Relaxed structures: Pm-3m FeRh(100) on Fm-3m NaBr(100)

2 cells of FeRh(100) on 1 of NaBr(100), with [01-1] along [011]; the film is strained by −1.3% and −1.3% in the plane and +1.5% along its normal. The learned potential PET-MAD placed the film on the substrate, for up to three pairs of terminations. DFT then relaxed up to 6 Å on each side of the interface, with the rest of the substrate held and the rest of the film rigid, and the same atoms of each slab alone.

The interface (7 Br, 8 Fe, 7 Na and 8 Rh atoms), relaxed in r2SCAN+rVV10:
30
Lattice="4.165 0 0 0 4.165 0 0 0 44.8" pbc="T T F"
Br 2.084 2.077 6.965
Na 0.003 4.162 7.094
Na 2.091 2.085 9.956
Br 0 4.162 9.993
Na 0 0 12.925
Br 2.083 2.083 12.925
Br 0 0 15.871
Na 2.083 2.083 15.871
Na 0 0 18.816
Br 2.083 2.083 18.816
Na 2.069 2.077 21.765
Br 4.153 4.161 21.763
Na 4.139 0.028 24.694
Br 2.058 2.092 24.762
Rh 2.96 1.121 27.322
Rh 0.942 3.138 27.332
Fe 0.886 1.063 28.665
Fe 3.016 3.195 28.665
Rh 2.989 1.09 30.241
Rh 0.912 3.168 30.239
Fe 0.908 1.087 31.722
Fe 2.992 3.171 31.722
Rh 2.991 1.088 33.254
Rh 0.909 3.171 33.254
Fe 0.909 1.088 34.767
Fe 2.991 3.171 34.767
Rh 2.991 1.088 36.281
Rh 0.909 3.171 36.281
Fe 0.909 1.088 37.795
Fe 2.991 3.171 37.795

The strained slab of Pm-3m FeRh(100) alone (8 Fe and 8 Rh atoms), relaxed in r2SCAN+rVV10:
16
Lattice="4.165 0 0 0 4.165 0 0 0 24" pbc="T T F"
Rh 2.982 1.091 6.826
Rh 0.9 3.174 6.826
Fe 0.9 1.091 8.151
Fe 2.982 3.174 8.151
Rh 2.982 1.091 9.741
Rh 0.9 3.174 9.741
Fe 0.9 1.091 11.221
Fe 2.982 3.174 11.221
Rh 2.982 1.091 12.757
Rh 0.9 3.174 12.757
Fe 0.9 1.091 14.271
Fe 2.982 3.174 14.271
Rh 2.982 1.091 15.784
Rh 0.9 3.174 15.784
Fe 0.9 1.091 17.298
Fe 2.982 3.174 17.298

The interface (7 Br, 8 Fe, 7 Na and 8 Rh atoms), relaxed in r2SCAN+rVV10:
30
Lattice="4.165 0 0 0 4.165 0 0 0 44.8" pbc="T T F"
Br 2.084 2.077 6.895
Na 0.003 4.162 7.024
Na 2.091 2.085 9.886
Br 0 4.162 9.923
Na 0 0 12.855
Br 2.083 2.083 12.855
Br 0 0 15.801
Na 2.083 2.083 15.801
Na 0 0 18.746
Br 2.083 2.083 18.746
Na 2.088 2.07 21.687
Br 0.006 4.152 21.672
Na 0.016 4.138 24.582
Br 2.095 2.058 24.651
Fe 3.084 0.848 27.441
Fe 1.135 3.223 27.436
Rh 1.054 1.016 28.946
Rh 3.165 3.052 28.946
Fe 3.143 0.981 30.46
Fe 1.077 3.088 30.459
Rh 1.066 0.996 31.974
Rh 3.154 3.072 31.974
Fe 3.151 0.993 33.5
Fe 1.069 3.075 33.5
Rh 1.069 0.993 35.014
Rh 3.151 3.075 35.014
Fe 3.151 0.993 36.528
Fe 1.069 3.075 36.528
Rh 1.069 0.993 38.042
Rh 3.151 3.075 38.042

The strained slab of Pm-3m FeRh(100) alone (8 Fe and 8 Rh atoms), relaxed in r2SCAN+rVV10:
16
Lattice="4.165 0 0 0 4.165 0 0 0 24" pbc="T T F"
Fe 3.16 0.972 6.722
Fe 1.078 3.054 6.722
Rh 1.078 0.972 8.184
Rh 3.16 3.054 8.184
Fe 3.161 0.972 9.716
Fe 1.078 3.054 9.716
Rh 1.079 0.972 11.223
Rh 3.161 3.054 11.223
Fe 3.162 0.972 12.757
Fe 1.079 3.054 12.757
Rh 1.079 0.972 14.271
Rh 3.162 3.054 14.271
Fe 3.162 0.972 15.784
Fe 1.079 3.054 15.784
Rh 1.079 0.972 17.298
Rh 3.162 3.054 17.298
